Relaxed structures: In0.125Ga0.875As/Al0.75Ga0.25As on GaAs(001)

Each layer is strained to the substrate's lattice, and an alloy is one quasirandom cell.

A superlattice of the two layers (Al19As48Ga25In4), relaxed in r2SCAN:
96
Lattice="7.9917 0 0 0 7.9917 0 0 0 34.2888" pbc="T T T"
Ga 0.024 4.02 0.713
Ga 3.975 4.016 0.725
In 0.025 7.976 0.707
Ga 3.969 7.972 0.728
As 5.999 4.092 2.089
As 1.997 4 2.187
As 5.904 7.894 2.17
As 2.083 0.003 2.269
Ga 2.016 2.018 3.65
In 5.985 2.018 3.627
Ga 2.012 5.98 3.646
Ga 5.98 5.975 3.635
As 0.089 1.998 5.134
As 3.998 5.978 5.075
As 7.99 5.993 5.055
As 3.914 2.006 5.155
Ga 0.016 4.011 6.51
Ga 3.985 4.009 6.511
Ga 0.015 7.976 6.511
Ga 3.983 7.973 6.514
As 5.994 -0.001 7.922
As 2.013 4.009 7.922
As 5.983 3.996 7.902
As 1.999 7.979 7.943
Ga 2.014 2.012 9.334
Ga 5.979 2.011 9.334
Ga 2.013 5.981 9.334
Ga 5.977 5.98 9.331
As 0.002 2.085 10.711
As 0.01 5.911 10.69
As 3.996 1.994 10.791
As 3.982 5.996 10.77
Ga 0.02 4.012 12.194
Ga 3.983 4.009 12.199
In 0.022 7.981 12.22
Ga 3.978 7.977 12.212
As 5.998 4.082 13.574
As 2.002 3.995 13.658
As 5.898 7.9 13.676
As 2.096 0.005 13.76
Ga 2.025 2.025 15.135
In 5.982 2.024 15.134
Ga 2.019 5.971 15.123
Ga 5.974 5.963 15.12
As 0.001 5.988 16.527
As 0.102 2.001 16.625
As 3.996 5.968 16.569
As 3.908 2.014 16.664
Al 0.02 4.016 17.988
Ga 3.977 4.014 18.036
Al 0.02 7.969 17.981
Al 3.978 7.967 17.998
As 1.984 4.018 19.447
As 6.007 3.998 19.405
As 1.996 7.966 19.427
As 5.998 7.986 19.385
Al 1.994 1.992 20.82
Al 5.996 1.992 20.81
Al 5.996 5.996 20.818
Al 1.993 5.996 20.864
As 3.998 1.996 22.227
As 7.988 1.996 22.232
As 4.006 5.994 22.244
As 7.978 5.994 22.252
Ga 3.999 0.004 23.656
Al 7.989 0.005 23.65
Ga 3.999 3.991 23.656
Al 7.988 3.99 23.651
As 1.992 0.001 25.064
As 1.993 3.996 25.067
As 5.997 3.997 25.071
As 5.998 7.99 25.067
Al 1.995 1.996 26.474
Ga 5.992 1.995 26.477
Al 1.995 5.997 26.479
Al 5.992 5.996 26.484
As 3.994 1.984 27.881
As 7.991 1.996 27.897
As 3.994 6.01 27.886
As 7.989 5.998 27.902
Al 4 0.004 29.32
Al 7.985 0.005 29.322
Ga 3.998 3.993 29.268
Al 7.983 3.993 29.309
As 1.999 0.014 30.732
As 2.016 3.985 30.69
As 5.968 3.994 30.71
As 5.989 0.004 30.751
Al 2.019 2.019 32.144
Al 2.017 5.977 32.097
Al 5.966 5.977 32.141
Al 5.968 2.018 32.153
As 0.002 2.098 33.508
As 0.018 5.899 33.464
As 3.99 1.999 33.608
As 3.967 5.994 33.565
